Relaxed surfaces of HfTi2PdS6 (P312)

Miller indices refer to the conventional cell with roughly a = 6.1 Å, c = 5.9 Å. A slab's termination, or an adsorbate's site, needn't be the most stable one. Unless it was free, the lattice is the bulk crystal's, which may come from another functional.

A (0001) slab (4 Hf, 4 Pd, 24 S and 8 Ti atoms), relaxed in r2SCAN:
40
Lattice="6.0574 0 0 0 10.4918 0 0 0 27.0004" pbc="T T F"
Pd 3.029 8.749 7.888
S 4.01 0.112 9.038
S 4.118 6.952 9.03
S 0.926 8.681 9.033
S 1.063 1.808 9.087
S 4.079 3.435 9.089
S 0.957 5.239 9.078
Ti 0.021 3.504 10.43
Ti 3.014 8.736 10.42
Hf 6.054 0.019 10.488
Hf 3.034 5.224 10.493
Ti 6.044 6.992 10.536
Ti 3.044 1.751 10.564
S 5.024 1.782 11.941
S 1.999 3.454 11.942
S 5.098 5.254 11.929
S 2.007 7.066 11.898
S 4.993 8.7 11.898
S 2.082 10.46 11.91
Pd 6.042 3.499 13.444
Pd 3.044 8.745 13.557
S 3.988 0.008 15.072
S 1.022 1.821 15.102
S 4.093 3.454 15.103
S 0.947 5.214 15.091
S 4.062 7.028 15.06
S 1.03 8.7 15.058
Ti 6.042 6.997 16.436
Ti 3.042 1.746 16.464
Hf 3.032 5.265 16.512
Hf 6.052 10.47 16.507
Ti 0.015 3.491 16.581
Ti 3.007 8.75 16.57
S 1.966 7.054 17.913
S 5.007 8.681 17.912
S 2.071 10.485 17.923
S 4.968 1.706 17.97
S 2.102 3.435 17.968
S 5.076 5.358 17.962
Pd 6.057 3.503 19.112

A (0001) slab with F added as an adsorbate (1 F, 4 Hf, 4 Pd, 24 S and 8 Ti atoms), relaxed in r2SCAN with the first 21 atoms held:
41
Lattice="6.0574 0 0 0 10.4918 0 0 0 27.0004" pbc="T T F"
Pd 3.029 8.749 6.638
S 4.01 0.112 7.788
S 1.063 1.808 7.837
S 4.079 3.435 7.839
S 0.957 5.239 7.828
S 4.118 6.952 7.78
S 0.926 8.681 7.783
Hf 6.054 0.019 9.238
Ti 0.021 3.504 9.18
Hf 3.034 5.224 9.243
Ti 3.014 8.736 9.17
Ti 3.044 1.751 9.314
Ti 6.044 6.992 9.286
S 2.007 7.066 10.648
S 4.993 8.7 10.648
S 5.024 1.782 10.691
S 1.999 3.454 10.692
S 5.098 5.254 10.679
S 2.082 10.46 10.66
Pd 6.042 3.499 12.194
Pd 3.044 8.745 12.307
S 4.096 3.371 13.718
S 0.971 5.162 13.713
S 4.1 6.993 13.673
S 1.013 8.803 13.946
S 4.187 10.422 13.938
S 0.975 1.58 14.032
Ti 3.073 1.662 15.131
Hf 3.064 5.209 15.114
Ti 0.035 6.969 15.092
Ti 0.065 3.423 15.249
Ti 3.057 8.703 15.21
Hf 0.052 10.395 16.016
S 1.984 6.939 16.546
S 2.105 3.449 16.606
S 5.093 5.261 16.562
S 4.865 1.975 16.701
S 4.935 8.299 16.673
S 2.456 10.418 16.724
Pd 0.105 3.571 17.875
F 0.038 10.416 17.957

A (0001) slab with F added as an adsorbate (1 F, 4 Hf, 4 Pd, 24 S and 8 Ti atoms), relaxed in r2SCAN with the first 21 atoms held:
41
Lattice="6.0574 0 0 0 10.4918 0 0 0 27.0004" pbc="T T F"
Pd 3.029 8.749 6.638
S 4.01 0.112 7.788
S 1.063 1.808 7.837
S 4.079 3.435 7.839
S 0.957 5.239 7.828
S 4.118 6.952 7.78
S 0.926 8.681 7.783
Hf 6.054 0.019 9.238
Ti 0.021 3.504 9.18
Hf 3.034 5.224 9.243
Ti 3.014 8.736 9.17
Ti 3.044 1.751 9.314
Ti 6.044 6.992 9.286
S 2.007 7.066 10.648
S 4.993 8.7 10.648
S 5.024 1.782 10.691
S 1.999 3.454 10.692
S 5.098 5.254 10.679
S 2.082 10.46 10.66
Pd 6.042 3.499 12.194
Pd 3.044 8.745 12.307
S 4.015 0.013 13.834
S 1.036 1.803 13.814
S 4.094 3.468 13.81
S 0.95 5.239 13.81
S 4.073 7.052 13.814
S 1.043 8.708 13.819
Ti 3.017 1.759 15.175
Hf 3.024 5.271 15.232
Ti 0.011 6.998 15.205
Ti 0.018 3.512 15.3
Ti 3.036 8.749 15.342
Hf 0.02 10.472 15.27
S 2.101 0.024 16.673
S 5.024 1.795 16.701
S 2.066 3.424 16.657
S 5.068 5.305 16.668
S 1.985 7.056 16.668
S 5.036 8.689 16.681
Pd 6.006 3.459 17.981
F 0.713 4.628 19.316

A (0001) slab with F added as an adsorbate (1 F, 4 Hf, 4 Pd, 24 S and 8 Ti atoms), relaxed in r2SCAN with the first 21 atoms held:
41
Lattice="6.0574 0 0 0 10.4918 0 0 0 27.0004" pbc="T T F"
Pd 3.029 8.749 6.638
S 4.01 0.112 7.788
S 1.063 1.808 7.837
S 4.079 3.435 7.839
S 0.957 5.239 7.828
S 4.118 6.952 7.78
S 0.926 8.681 7.783
Hf 6.054 0.019 9.238
Ti 0.021 3.504 9.18
Hf 3.034 5.224 9.243
Ti 3.014 8.736 9.17
Ti 3.044 1.751 9.314
Ti 6.044 6.992 9.286
S 2.007 7.066 10.648
S 4.993 8.7 10.648
S 5.024 1.782 10.691
S 1.999 3.454 10.692
S 5.098 5.254 10.679
S 2.082 10.46 10.66
Pd 6.042 3.499 12.194
Pd 3.044 8.745 12.307
S 0.926 8.663 13.608
S 3.917 0.077 13.679
S 0.982 1.874 13.738
S 3.914 6.886 13.911
S 3.931 3.605 14.035
S 1.014 5.201 13.961
Hf 6.046 10.48 15.028
Ti 6.006 7.02 15.08
Ti 3.028 8.744 15.138
Ti 3.004 1.76 15.233
Ti 5.946 3.518 15.346
Hf 2.894 5.297 15.911
S 4.932 8.745 16.507
S 1.996 10.484 16.519
S 4.981 1.535 16.622
S 1.769 7.427 16.61
S 1.754 3.155 16.768
S 5.318 5.376 16.755
Pd 4.194 3.405 17.545
F 2.802 5.38 17.92

A (0001) slab (4 Hf, 4 Pd, 24 S and 8 Ti atoms), relaxed in r2SCAN with the first 21 atoms held:
40
Lattice="6.0574 0 0 0 10.4918 0 0 0 27.0004" pbc="T T F"
Pd 3.029 8.749 6.638
S 4.01 0.112 7.788
S 1.063 1.808 7.837
S 4.079 3.435 7.839
S 0.957 5.239 7.828
S 4.118 6.952 7.78
S 0.926 8.681 7.783
Hf 6.054 0.019 9.238
Ti 0.021 3.504 9.18
Hf 3.034 5.224 9.243
Ti 3.014 8.736 9.17
Ti 3.044 1.751 9.314
Ti 6.044 6.992 9.286
S 2.007 7.066 10.648
S 4.993 8.7 10.648
S 5.024 1.782 10.691
S 1.999 3.454 10.692
S 5.098 5.254 10.679
S 2.082 10.46 10.66
Pd 6.042 3.499 12.194
Pd 3.044 8.745 12.307
S 1.009 8.694 13.732
S 3.962 0.055 13.778
S 1.032 1.842 13.814
S 0.946 5.218 13.812
S 4.027 7.003 13.776
S 4.035 3.467 13.873
Ti 6.037 7.015 15.098
Ti 3.018 1.746 15.242
Ti 3.046 8.755 15.249
Hf 0.014 10.478 15.153
Hf 2.986 5.271 15.3
Ti 6.031 3.506 15.357
S 1.957 7.109 16.626
S 5.008 8.699 16.583
S 2.068 10.483 16.632
S 5.058 1.617 16.693
S 5.145 5.431 16.678
S 1.794 3.468 16.777
Pd 4.01 3.537 17.348
